Relaxed structures: P21/c CaTiSiO5(100) on I-42d CuInSe2(103)

2 cells of CaTiSiO5(100) on 2 of CuInSe2(103), with [011] along [3-1-1]; the film is strained by +4.0% and −4.8% in the plane and −0.4% along its normal. The learned potential PET-MAD placed the film on the substrate, for up to three pairs of terminations. DFT then relaxed up to 6 Å on each side of the interface, with the rest of the substrate held and the rest of the film rigid, and the same atoms of each slab alone.

The interface (32 Ca, 28 Cu, 28 In, 160 O, 56 Se, 32 Si and 32 Ti atoms), relaxed in r2SCAN+rVV10:
368
Lattice="2.893 10.4423 0 -11.5721 0 0 0 0 60.48" pbc="T T F"
Se -7.061 4.413 7.16
Se -1.275 4.413 7.16
Se -7.048 0.731 7.955
Se -1.262 0.731 7.955
Cu -8.579 5.796 8.024
Cu -2.793 5.796 8.024
Cu -8.25 2.751 8.371
Cu -2.464 2.751 8.371
In -5.336 9.316 9.1
In 0.45 9.316 9.1
Se -4.283 6.925 9.276
Se 1.503 6.925 9.276
In -5.892 4.821 9.397
In -0.106 4.821 9.397
Se -10.145 2.701 9.803
Se -4.359 2.701 9.803
Cu -6.027 0.83 10.109
Cu -0.241 0.83 10.109
Se -7.405 9.345 10.668
Se -1.619 9.345 10.668
Cu -8.576 7.281 11.159
Cu -2.79 7.281 11.159
Se -7.207 5.368 11.612
Se -1.421 5.368 11.612
In -8.709 3.25 11.896
In -2.923 3.25 11.896
Se -7.054 1.246 12.282
Se -1.268 1.246 12.282
In -5.786 9.687 12.718
In 0 9.687 12.718
Se -4.34 7.532 13.023
Se 1.446 7.532 13.023
Cu -5.786 5.668 13.522
Cu 0 5.668 13.522
Se -10.3 3.658 13.925
Se -4.514 3.658 13.925
Cu -5.786 1.649 14.327
Cu 0 1.649 14.327
Se -7.233 10.227 14.826
Se -1.447 10.227 14.826
In -8.679 8.072 15.131
In -2.893 8.072 15.131
Se -7.058 6.063 15.533
Se -1.272 6.063 15.533
In -8.679 4.053 15.935
In -2.893 4.053 15.935
Se -7.233 1.898 16.24
Se -1.446 1.898 16.24
Cu -8.679 0.034 16.74
Cu -2.893 0.034 16.74
Se -4.514 8.467 17.142
Se 1.272 8.467 17.142
Cu -5.786 6.458 17.544
Cu 0 6.458 17.544
Se -10.126 4.593 18.043
Se -4.34 4.593 18.043
In -5.786 2.439 18.348
In 0 2.439 18.348
Se -9.951 0.429 18.751
Se -4.165 0.429 18.751
In -8.679 8.862 19.153
In -2.893 8.862 19.153
Se -7.233 6.707 19.458
Se -1.447 6.707 19.458
Cu -8.679 4.843 19.957
Cu -2.893 4.843 19.957
Se -7.407 2.834 20.359
Se -1.621 2.834 20.359
Cu -8.679 0.824 20.762
Cu -2.893 0.824 20.762
Se -4.34 9.402 21.261
Se 1.446 9.402 21.261
In -5.786 7.248 21.566
In 0 7.248 21.566
Se -9.951 5.238 21.968
Se -4.165 5.238 21.968
In -5.786 3.229 22.37
In 0 3.229 22.37
Se -10.126 1.074 22.675
Se -4.34 1.074 22.675
Cu -8.679 9.652 23.175
Cu -2.893 9.652 23.175
Se -7.407 7.643 23.577
Se -1.621 7.643 23.577
Cu -8.755 5.699 24.017
Cu -2.935 5.66 24.006
Se -7.302 3.806 24.409
Se -1.481 3.765 24.48
In -2.845 1.564 24.75
In -8.753 1.659 24.796
Se -4.281 10.042 25.021
Se 1.691 10.042 25.203
In 0.104 8.006 25.55
Se -4.481 6.027 25.835
In -6.016 8.211 25.785
Se 1.387 5.737 25.98
Cu -5.796 4.085 26.223
Cu -0.125 3.926 26.485
Se -4.649 2.002 26.595
Se -10.315 1.959 26.898
Cu -2.86 10.384 26.986
Cu -8.691 10.348 27.304
In -2.638 6.611 27.497
Se -1.241 8.706 27.649
Se -7.531 8.316 27.92
In -8.692 5.997 28.133
In -8.126 1.843 28.387
Se -6.863 4.145 28.357
Se -1.523 4.502 28.403
Se -4.62 9.852 28.484
In -3.17 2.461 28.631
Se -1.473 0.67 29.104
O -9.286 5.496 30.163
O -8.014 1.95 30.531
O -0.666 7.018 30.629
O -1.693 10.302 30.637
O -4.242 2.608 30.702
O -8.74 7.937 30.986
O -10.689 2.451 31.102
O -4.659 5.146 31.055
O -3.429 7.619 31.065
Ca 0.407 9.089 31.13
O -1.647 3.338 31.2
Ca 0.197 4.885 31.187
O -5.951 8.433 31.166
Ca -3.955 9.985 31.266
Ca -6.573 3.661 31.431
Si -8.679 6.364 31.402
Si -4.251 1.136 31.517
Ti -0.837 1.662 31.513
O 2.606 10.339 31.518
Si -9.214 1.955 31.624
Ti -5.121 6.885 31.593
Si -1.926 7.169 31.595
Ti -3.228 4.132 31.678
Ti -7.589 9.232 31.731
O -7.139 6.003 31.874
O -9.324 0.433 32.226
O -2.745 0.987 32.15
O -2.207 5.675 32.268
O -5.505 1.299 32.606
O -9.789 6.171 32.599
O -8.639 3.09 32.659
O -1.46 8.293 32.686
O -0.449 1.736 33.414
O -3.61 3.59 33.394
O -4.798 6.943 33.407
O -7.808 8.713 33.51
O -4.126 9.506 33.739
O 0.154 4.29 33.758
O -6.253 4.038 33.892
O 1.011 9.211 33.89
Ti -5.925 0.62 34.433
Ti 1.283 5.774 34.423
Ca -6.949 6.392 34.438
Ti -0.797 8.467 34.448
Ca -2.503 1.134 34.459
O -7.541 1.474 34.485
Si 0.113 2.83 34.48
Ti -8.104 3.228 34.493
Si -4.818 3.649 34.55
O -0.292 6.702 34.465
Si -4.2 8.063 34.494
Ca -9.289 0.059 34.574
Ca -2.053 5.295 34.597
Si -9.122 8.834 34.553
O -1.42 10.19 34.568
O -8.654 4.945 34.661
O -9.975 2.46 35.052
O -2.743 7.652 35.065
O -4.859 2.173 35.203
O -9.196 7.356 35.194
O -1.108 2.866 35.588
O -4.22 4.766 35.563
O -5.444 8.086 35.569
O -8.576 9.981 35.568
O -6.308 0.036 36.384
O -7.511 3.331 36.38
O 0.925 5.258 36.384
O -0.278 8.552 36.38
O -2.595 0.709 36.786
O -6.935 5.93 36.786
O -9.029 0.393 36.896
O -1.796 5.615 36.896
Ca -9.655 2.795 37.427
O -3.1 3.125 37.412
Ca -2.422 8.017 37.427
O -7.439 8.346 37.412
Si -7.537 0.05 37.484
O 0.124 1.377 37.523
Ca -4.907 1.722 37.509
Ti -1.492 2.251 37.472
Si -7.006 4.445 37.46
Ti -3.654 4.866 37.467
Si -0.305 5.272 37.484
O -4.215 6.598 37.523
Ca -9.246 6.943 37.509
Ti -5.831 7.472 37.472
Si 0.227 9.666 37.46
Ti -7.993 10.087 37.467
O -5.514 4.103 38.046
O 1.719 9.324 38.046
O -0.378 3.789 38.161
O -4.717 9.01 38.161
O -7.032 1.163 38.566
O -8.229 4.455 38.566
O 0.2 6.385 38.566
O -0.997 9.677 38.566
O -1.882 1.675 39.361
O -3.086 4.97 39.358
O -6.222 6.897 39.361
O -7.425 10.191 39.358
O -9.736 2.344 39.766
O -2.503 7.565 39.766
O -4.602 2.024 39.877
O -8.941 7.245 39.877
Si -9.81 0.859 40.44
Ca -5.213 4.416 40.414
O -10.237 4.756 40.409
Si -2.578 6.08 40.44
Ca 2.02 9.637 40.414
O -3.004 9.977 40.409
Ti -6.46 1.27 40.454
Si -3.109 1.686 40.464
O -7.013 3.008 40.519
Ca -0.464 3.343 40.496
Ti -8.625 3.882 40.454
Ti 0.773 6.491 40.454
Si -7.449 6.907 40.464
O 0.22 8.229 40.519
Ca -4.804 8.564 40.496
Ti -1.393 9.103 40.454
O -8.319 0.513 41.026
O -1.087 5.734 41.026
O -3.179 0.203 41.14
O -7.519 5.424 41.14
O -11.036 0.873 41.543
O -2.607 2.802 41.544
O -3.804 6.094 41.543
O -6.947 8.023 41.544
O -5.889 1.379 42.347
O 1.344 6.6 42.347
O -9.025 3.306 42.352
O -1.793 8.527 42.352
O -5.313 3.978 42.754
O 1.92 9.2 42.754
O -0.174 3.663 42.864
O -4.514 8.884 42.864
Ti -11.442 0.3 43.439
Ca -8.033 0.844 43.394
O -1.478 1.173 43.38
Si -5.384 2.494 43.427
Ti -2.032 2.914 43.434
Ti -4.209 5.521 43.439
Ca -0.8 6.065 43.394
O -5.817 6.395 43.38
Si 1.849 7.715 43.427
Ti -6.371 8.135 43.434
Si -10.255 3.32 43.451
O -2.593 4.647 43.49
Ca -7.624 4.992 43.476
Si -3.022 8.541 43.451
O -6.933 9.868 43.49
Ca -0.392 10.213 43.476
O -3.892 2.152 44.013
O -8.232 7.373 44.013
O -10.328 1.838 44.128
O -3.095 7.059 44.128
O -6.607 2.504 44.534
O -9.75 4.433 44.533
O 0.625 7.725 44.534
O -2.517 9.654 44.533
O -1.464 3.018 45.325
O -4.6 4.945 45.329
O -5.803 8.239 45.325
O 2.633 10.166 45.329
O -8.114 0.392 45.733
O -0.882 5.613 45.733
O -2.98 0.073 45.844
O -7.319 5.294 45.844
Ti -7.003 1.93 46.422
Ca -3.591 2.464 46.382
O -8.615 2.805 46.376
Si -0.956 4.129 46.408
Ti -9.178 4.539 46.421
Si -5.827 4.955 46.431
Ti 0.229 7.151 46.422
Ca -7.93 7.685 46.382
O -1.382 8.026 46.376
Si -5.296 9.35 46.408
Ti -1.945 9.761 46.421
Si 1.406 10.177 46.431
O -5.391 1.057 46.486
Ca -10.415 1.391 46.464
O -9.73 6.278 46.486
Ca -3.182 6.612 46.464
O 0.535 3.782 46.994
O -3.804 9.003 46.994
O -5.897 3.473 47.107
O 1.336 8.694 47.107
O -0.986 0.851 47.512
O -2.182 4.143 47.511
O -5.325 6.072 47.512
O -6.521 9.364 47.511
O -7.403 1.355 48.319
O -8.606 4.649 48.315
O -0.171 6.576 48.319
O -1.374 9.87 48.315
O -3.654 2.015 48.708
O -7.993 7.236 48.708
O -10.101 1.732 48.829
O -2.869 6.953 48.829
O -4.18 4.46 49.247
O -8.52 9.681 49.247
Ca 0.813 4.105 49.329
Ca -3.527 9.326 49.329
Si -3.693 0.536 49.359
Ti -0.42 0.95 49.425
Si -8.637 1.335 49.396
O -0.96 2.712 49.402
Ca -5.926 3.025 49.429
Si -8.033 5.758 49.359
Ti -4.759 6.171 49.425
Si -1.405 6.556 49.396
O -5.3 7.933 49.402
Ca 1.307 8.246 49.429
Ti -2.564 3.578 49.455
Ti -6.904 8.799 49.455
O -2.251 0.166 50.02
O -6.59 5.387 50.02
O -1.443 5.119 50.157
O -5.783 10.341 50.157
O -4.936 0.569 50.478
O -8.07 2.46 50.474
O -9.276 5.79 50.478
O -0.838 7.681 50.474
O 0.17 1.127 51.218
O -3.045 3.068 51.229
O -4.169 6.348 51.218
O -7.385 8.289 51.229
O 0.996 3.738 51.665
O -3.343 8.959 51.665
O -5.793 3.179 51.817
O 1.44 8.401 51.817
Ti -5.204 0.107 52.269
Si -10.896 2.252 52.316
Ti -7.704 2.468 52.279
Ti -9.543 5.329 52.269
Si -3.663 7.474 52.316
Ti -0.471 7.689 52.279
Si -4.243 3.03 52.389
Si -8.582 8.251 52.389
Ca -1.686 0.386 52.589
Ca -1.654 4.531 52.617
Ca -6.026 5.607 52.589
Ca -5.994 9.752 52.617
O -6.826 0.869 52.832
O -9.4 1.701 52.804
O 0.407 6.091 52.832
O -2.167 6.922 52.804
O -4.076 1.486 52.948
O -8.132 4.156 52.874
O -8.415 6.707 52.948
O -0.899 9.377 52.874
O -0.603 2.425 53.266
O -3.945 4.278 53.326
O -4.942 7.647 53.266
O -8.284 9.499 53.326

The strained slab of P21/c CaTiSiO5(100) alone (32 Ca, 160 O, 32 Si and 32 Ti atoms), relaxed in r2SCAN+rVV10:
256
Lattice="2.893 10.4423 0 -11.5721 0 0 0 0 35.84" pbc="T T F"
O -8.923 5.151 6.533
O -1.689 10.372 6.533
O -7.919 1.788 6.587
O -0.687 7.01 6.587
O -4.431 2.716 6.908
O -8.77 7.937 6.908
O -0.383 0.042 6.998
O -1.681 3.336 7.035
O -4.722 5.263 6.998
O -6.02 8.557 7.036
O -10.688 2.5 7.067
O -3.456 7.722 7.067
Ca 0.364 4.891 7.238
Ca -3.977 10.112 7.239
Ca -6.836 3.821 7.258
Ca 0.393 9.045 7.255
Si -4.276 1.174 7.475
Si -9.191 1.949 7.549
Si -8.615 6.394 7.474
Si -1.96 7.171 7.549
Ti -0.815 1.742 7.582
Ti -3.319 4.098 7.583
Ti -5.155 6.963 7.582
Ti -7.659 9.319 7.583
O -2.726 1.017 8.045
O -7.065 6.237 8.044
O -9.504 0.466 8.204
O -2.27 5.687 8.204
O -5.47 1.141 8.636
O -8.68 3.071 8.647
O 1.763 6.362 8.636
O -1.447 8.292 8.647
O -0.448 1.75 9.389
O -3.577 3.624 9.374
O -4.788 6.971 9.388
O -7.917 8.845 9.374
O 0.169 4.309 9.698
O -4.171 9.53 9.698
O -6.259 4.033 9.835
O 0.973 9.254 9.835
Ti -5.945 0.621 10.415
Ca -2.583 1.18 10.435
Ti -8.083 3.25 10.438
Ti 1.288 5.843 10.415
Ca -6.922 6.401 10.435
Ti -0.849 8.472 10.438
Ca -9.327 0.095 10.529
O -7.555 1.486 10.471
Si 0.12 2.876 10.467
Si -4.816 3.663 10.496
Ca -2.095 5.317 10.529
O -0.322 6.707 10.471
Si -4.219 8.097 10.467
Si 2.417 8.884 10.496
O -8.664 4.966 10.608
O -1.432 10.187 10.608
O -9.99 2.473 11.037
O -2.757 7.693 11.037
O -4.853 2.187 11.159
O -9.192 7.409 11.159
O -1.122 2.886 11.542
O -4.251 4.783 11.532
O -5.462 8.107 11.542
O -8.59 10.004 11.532
O -6.317 0.053 12.355
O -7.52 3.347 12.351
O 0.916 5.274 12.355
O -0.287 8.568 12.351
O -2.604 0.725 12.758
O -6.944 5.946 12.758
O -9.038 0.41 12.867
O -1.805 5.631 12.867
Ti -1.5 2.268 13.443
Ca -9.664 2.812 13.398
O -3.109 3.141 13.383
Si -7.015 4.462 13.431
Ti -3.663 4.882 13.438
Ti -5.84 7.489 13.443
Ca -2.431 8.033 13.398
O -7.448 8.363 13.383
Si 0.218 9.683 13.431
Ti -8.002 10.103 13.438
Si -7.546 0.067 13.455
O 0.115 1.394 13.494
Ca -4.916 1.738 13.48
Si -0.314 5.288 13.455
O -4.224 6.615 13.494
Ca -9.255 6.96 13.48
O -5.523 4.12 14.017
O 1.71 9.341 14.017
O -0.387 3.805 14.132
O -4.726 9.027 14.132
O -7.041 1.18 14.537
O -8.238 4.472 14.537
O 0.191 6.401 14.537
O -1.006 9.693 14.537
O -1.891 1.692 15.332
O -3.095 4.986 15.329
O -6.231 6.913 15.332
O -7.434 10.207 15.329
O -9.745 2.36 15.737
O -2.513 7.582 15.737
O -4.611 2.041 15.848
O -8.95 7.262 15.848
Si -9.819 0.876 16.411
Ti -6.469 1.286 16.425
Si -3.118 1.702 16.435
Ti -8.634 3.898 16.425
Ca -5.221 4.432 16.385
O -10.246 4.773 16.38
Si -2.587 6.097 16.411
Ti 0.764 6.508 16.425
Si -7.458 6.923 16.435
Ti -1.402 9.119 16.425
Ca 2.011 9.653 16.385
O -3.013 9.994 16.38
O -7.022 3.025 16.49
Ca -0.473 3.359 16.467
O 0.211 8.246 16.49
Ca -4.813 8.58 16.467
O -8.328 0.529 16.997
O -1.096 5.75 16.997
O -3.188 0.22 17.111
O -7.528 5.441 17.111
O -11.045 0.89 17.514
O -2.617 2.819 17.515
O -3.813 6.111 17.514
O -6.956 8.04 17.515
O -5.898 1.396 18.318
O -9.034 3.323 18.323
O 1.335 6.617 18.318
O -1.802 8.544 18.323
O -5.322 3.995 18.725
O 1.911 9.216 18.725
O -0.183 3.68 18.834
O -4.523 8.901 18.834
Ti -11.451 0.316 19.41
Ca -8.042 0.86 19.365
O -1.487 1.19 19.351
Si -5.393 2.51 19.398
Ti -2.041 2.931 19.405
Si -10.264 3.337 19.422
Ca -7.633 5.008 19.447
Ti -4.218 5.537 19.41
Ca -0.809 6.082 19.365
O -5.826 6.411 19.351
Si 1.84 7.731 19.398
Ti -6.38 8.152 19.405
Si -3.031 8.558 19.422
Ca -0.401 10.229 19.447
O -2.602 4.663 19.462
O -6.942 9.884 19.462
O -3.901 2.168 19.984
O -8.241 7.389 19.984
O -10.337 1.854 20.099
O -3.104 7.075 20.099
O -6.616 2.521 20.505
O -9.759 4.45 20.505
O 0.616 7.742 20.505
O -2.526 9.671 20.505
O -1.473 3.035 21.297
O -4.609 4.962 21.3
O -5.812 8.256 21.297
O 2.624 10.183 21.3
O -8.123 0.409 21.704
O -0.891 5.63 21.704
O -2.989 0.089 21.815
O -7.328 5.311 21.815
O -8.624 2.821 22.347
O -1.391 8.043 22.347
Ca -10.424 1.408 22.435
Ti -7.012 1.947 22.393
Ca -3.6 2.481 22.353
Si -0.965 4.146 22.379
Ti -9.187 4.556 22.392
Si -5.836 4.972 22.402
Ca -3.191 6.629 22.435
Ti 0.221 7.168 22.393
Ca -7.939 7.702 22.353
Si -5.305 9.367 22.379
Ti -1.954 9.777 22.392
Si 1.397 10.193 22.402
O -5.4 1.073 22.457
O -9.739 6.295 22.457
O 0.526 3.799 22.965
O -3.813 9.02 22.965
O -5.906 3.489 23.078
O 1.327 8.71 23.078
O -0.995 0.867 23.483
O -2.191 4.159 23.482
O -5.334 6.088 23.483
O -6.53 9.381 23.482
O -7.412 1.371 24.29
O -8.615 4.665 24.286
O -0.18 6.592 24.29
O -1.383 9.887 24.286
O -3.663 2.031 24.679
O -8.002 7.252 24.679
O -10.11 1.748 24.8
O -2.878 6.969 24.8
O -4.189 4.476 25.218
O -8.529 9.697 25.218
Si -3.702 0.553 25.33
Ca 0.804 4.122 25.3
Si -8.042 5.774 25.33
Ca -3.536 9.343 25.3
Ti -0.429 0.966 25.396
Si -8.646 1.351 25.367
O -0.969 2.728 25.373
Ca -5.934 3.042 25.4
Ti -2.573 3.594 25.426
Ti -4.768 6.187 25.396
Si -1.414 6.572 25.367
O -5.309 7.95 25.373
Ca 1.298 8.263 25.4
Ti -6.913 8.815 25.426
O -2.26 0.182 25.991
O -6.599 5.404 25.991
O -1.452 5.136 26.128
O -5.792 10.357 26.128
O -4.945 0.586 26.449
O -8.079 2.477 26.445
O -9.285 5.807 26.449
O -0.847 7.698 26.445
O 0.161 1.143 27.189
O -3.054 3.085 27.2
O -4.178 6.365 27.189
O -7.394 8.306 27.2
O 0.987 3.754 27.636
O -3.352 8.976 27.636
O -5.801 3.196 27.788
O 1.431 8.417 27.788
Ti -5.213 0.124 28.239
Ti -7.713 2.485 28.25
Ti -9.552 5.345 28.239
Ti -0.48 7.706 28.25
Si -10.905 2.269 28.287
Si -3.672 7.49 28.287
Si -4.252 3.046 28.36
Si -8.591 8.268 28.36
Ca -1.695 0.402 28.56
Ca -1.663 4.547 28.588
Ca -6.035 5.623 28.56
Ca -6.003 9.768 28.588
O -6.835 0.886 28.803
O -9.409 1.717 28.775
O -8.141 4.173 28.845
O 0.398 6.107 28.803
O -2.176 6.938 28.775
O -0.908 9.394 28.845
O -4.085 1.502 28.919
O -8.424 6.723 28.919
O -0.612 2.442 29.237
O -4.951 7.663 29.237
O -3.954 4.295 29.297
O -8.293 9.516 29.297
